Relaxed point defects in NbAlO4 (C2/m)

Each is one defect in a periodic cell, named by the atoms that it adds and removes. Nearby atoms may have rearranged, and its site needn't be the most stable one. Unless it was free, the lattice is the bulk crystal's, which may come from another functional.

One interstitial He atom (Al12HeNb12O48), relaxed in r2SCAN with the lattice free:
73
Lattice="-4.0997 -5.6543 -6.1637 4.0997 -5.6543 6.1637 -8.0401 16.963 6.1844" pbc="T T T"
O -2.17 -5.654 -2.191
O -2.174 -1.882 -2.206
O -6.051 1.883 -2.22
O -8.24 3.769 -2.189
Al -1.818 -7.543 -1.986
Al -1.818 -3.766 -1.986
O -3.762 -3.769 -1.823
O -3.759 0 -1.82
Nb -4.281 -1.885 -1.611
O -1.684 -7.571 -0.153
O -1.684 -3.738 -0.153
O -1.664 0 -0.153
O -7.727 5.654 -0.142
O -4.413 -1.883 0.176
O -4.413 1.883 0.176
Nb -1.797 -3.764 1.635
Nb -1.791 0 1.636
Nb -1.797 3.764 1.635
Nb -7.86 5.654 1.646
Nb -7.86 9.424 1.646
O -2.312 -5.654 1.828
O -2.317 -1.88 1.85
O -2.317 1.88 1.85
O -8.379 7.54 1.857
Al -4.256 -1.882 2.011
Al -4.256 1.882 2.011
Al -4.254 5.654 2.009
Al -10.322 11.309 2.023
O -0.021 -7.54 2.232
O -0.021 -3.769 2.232
O -3.904 0 2.226
O -0.019 0 2.241
O -3.901 3.769 2.224
O -9.967 9.427 2.24
O -6.09 1.883 2.255
O -6.089 5.654 2.253
O -1.952 0 3.945
O -1.951 3.771 3.943
O 1.926 -3.772 3.958
O -4.141 1.885 3.975
O -8.023 5.654 3.957
O -4.137 5.654 3.972
O -8.02 9.423 3.966
O -8.02 13.195 3.966
Al 2.281 -5.654 4.175
Al -3.788 0 4.189
Al -3.786 3.772 4.187
Al -3.786 7.537 4.187
O 0.338 -1.886 4.341
O -5.724 3.774 4.349
O -5.724 7.534 4.349
O -5.729 11.309 4.37
Nb -0.181 -3.77 4.552
Nb -0.182 0 4.553
Nb -6.245 1.891 4.563
Nb -6.251 5.654 4.563
Nb -6.245 9.418 4.563
O -3.629 3.771 6.022
O -3.629 7.538 6.022
He -8.042 11.309 6.18
O -0.314 0 6.34
O -6.377 5.654 6.352
O -6.358 9.393 6.351
O -6.358 13.225 6.351
Nb -3.761 7.539 7.81
O -4.282 5.654 8.019
O -4.279 9.423 8.021
Al -6.223 9.42 8.184
Al -6.223 13.197 8.184
O 0.199 1.885 8.387
O -1.991 3.771 8.419
O -5.867 7.536 8.404
O -5.871 11.309 8.39
